Cs3NbO4 (Imm2)

Cs3NbO4 was built from Tl3NbO4 (Imm2; itself a constructed crystal) by replacing Tl by In, then replacing In by Cs.

How was it computed?
The geometry is from PBEsol (our DFT code, 420 eV cutoff) under symmetry constraints. Single-point runs followed with the hybrid HSE06 (our DFT code). Values from r2SCAN (our DFT code) follow a separate relaxation.

Computing times, on virtual CPUs of a shared AMD EPYC server
Method | k-points | One run
PBEsol (our DFT code) | 5×5×5 | 49 s on 1 CPU
r2SCAN (our DFT code) | 5×5×5 | 38 s on 1 CPU
TASK (VASP) | 5×5×5 | not given
HSE06 (our DFT code) | 3×3×3 | 51 s on 1 CPU
M06-HF (VASP) | 3×3×3 | not given
HSE06+BSE (VASP) | 4×4×4 | not given
One run is the wall time to compute the 8-atom cell from scratch, at fixed geometry with those k-points, plus any analysis of its bands, orbitals and charges, which differs between methods. The time of a method with +BSE in its name includes its semilocal bands and screening, but not the run whose gap it borrows.

A machine-learned potential finds that this structure, once disturbed, distorts and gains at least 10 meV per atom.

Where are the atoms?
Orthorhombic, Imm2 (No. 44), with a = 6.530 Å, b = 8.993 Å, c = 6.950 Å
O 4c (0.267, 0, 0.292), 4d (0, 0.329, 0.093)
Nb 2b (1/2, 0, 0.444)
Cs 2a (0, 0, 0.988), 4d (0, 0.236, 0.476)

What does the calculation predict?
Property | Method and value
Band gap (eV) | PBEsol gives 3.52, HSE06 gives 4.97, r2SCAN gives 4.04
Formation energy (eV/atom) | PBEsol gives −2.199, r2SCAN gives −2.349
Volume per atom (Å³) | PBEsol gives 25.51, r2SCAN gives 26.16
Harmonic-mean electron mass (m_e) | PBEsol gives 0.528, r2SCAN gives 0.551
Highest TO phonon at Γ (cm⁻¹) | PBEsol gives 816, r2SCAN gives 827

In PBEsol the gap is direct; the valence edge is mainly O p. M06-HF typically makes a semiconductor's gap 4.5 eV too wide. The hybrid M06-HF in the program VASP disagrees on the band gap, giving 10.69 eV. TASK in the program VASP disagrees on the band gap, giving 6.37 eV. TASK in the program GPAW has no result, as it didn't converge within the allowed steps. The machine-learned potential SevenNet-l3i5 has no result, as it relaxes the parent to another structure. Excitons were added by the Bethe-Salpeter equation (HSE06+BSE, in VASP), on PBEsol bands moved rigidly to the gap of HSE06. The equation's k-mesh and limited bands can put its refractive index 5% off, or 10% near the absorption edge. HSE06's gap is often 1 to 3 eV too narrow in a wide-gap crystal, and about 1 eV in a thin film, which puts the excitons too low by as much, and an index up to 15% too high. In HSE06+BSE, the mean refractive index at 589 nm is 1.87.

What is known of its stability?
At 0 K, PBEsol finds it unstable, with imaginary vibration at the zone centre (down to 45i cm⁻¹).